Relaxed structures: SrFI on WSTe

In the stack, the two sheets are strained by up to about 3% to share a cell.

The stack (F16I16S15Sr16Te15W15), relaxed in r2SCAN+rVV10:
93
Lattice="11.9944 0 0 -0.2339 11.9921 0 0 0 27.3263" pbc="T T F"
S 6.925 0.264 6.99
S 3.712 1.066 6.994
S 0.501 1.862 6.995
S 9.277 2.665 6.99
S 6.062 3.463 6.994
S 2.855 4.257 6.994
S 11.631 5.063 6.988
S 8.416 5.863 6.994
S 5.209 6.654 6.992
S 1.986 7.461 6.987
S 10.768 8.26 6.993
S 7.557 9.057 6.994
S 4.34 9.86 6.988
S 1.126 10.659 6.996
S 9.907 11.457 6.994
W 11.991 0.003 8.479
W 8.773 0.806 8.474
W 5.562 1.602 8.477
W 2.349 2.401 8.482
W 11.128 3.203 8.472
W 7.914 4.002 8.477
W 4.701 4.799 8.483
W 1.489 5.597 8.468
W 10.267 6.401 8.477
W 7.055 7.199 8.481
W 3.842 7.995 8.466
W 0.621 8.8 8.477
W 9.406 9.596 8.479
W 6.191 10.397 8.471
W 2.975 11.198 8.478
Te 6.924 0.262 10.381
Te 3.714 1.064 10.388
Te 0.491 1.866 10.381
Te 9.28 2.666 10.381
Te 6.067 3.46 10.385
Te 2.846 4.263 10.388
Te 11.637 5.064 10.373
Te 8.418 5.859 10.387
Te 5.202 6.664 10.387
Te 1.993 7.457 10.365
Te 10.769 8.259 10.39
Te 7.554 9.066 10.383
Te 4.339 9.852 10.37
Te 1.127 10.658 10.39
Te 9.902 11.463 10.378
I 1.786 1.67 14.341
I 7.778 1.67 14.335
I 4.72 4.668 14.334
I 10.71 4.663 14.345
I 7.658 7.659 14.339
I 4.607 10.671 14.348
I 10.605 10.658 14.346
I 1.658 7.668 14.357
Sr 4.779 1.669 15.994
Sr 10.776 1.669 15.994
Sr 1.722 4.666 15.994
Sr 7.718 4.666 15.994
Sr 4.663 7.664 15.994
Sr 10.658 7.664 15.994
Sr 1.605 10.663 15.995
Sr 7.602 10.663 15.994
F 0.31 0.171 17.317
F 3.308 0.17 17.329
F 6.308 0.171 17.318
F 9.305 0.17 17.327
F 0.251 3.167 17.327
F 3.25 3.169 17.318
F 6.248 3.168 17.327
F 9.247 3.168 17.318
F 0.192 6.166 17.318
F 3.192 6.165 17.328
F 6.19 6.166 17.318
F 9.188 6.166 17.328
F 0.134 9.164 17.33
F 3.134 9.165 17.318
F 6.132 9.163 17.327
F 9.13 9.164 17.317
Sr 1.781 1.669 18.671
Sr 7.778 1.669 18.671
Sr 4.721 4.667 18.671
Sr 10.718 4.667 18.67
Sr 1.664 7.665 18.67
Sr 7.661 7.665 18.671
Sr 4.604 10.663 18.67
Sr 10.601 10.663 18.67
I 4.779 1.669 20.305
I 10.776 1.669 20.305
I 1.722 4.667 20.305
I 7.719 4.667 20.305
I 4.662 7.665 20.305
I 10.659 7.665 20.305
I 1.605 10.663 20.305
I 7.602 10.663 20.305
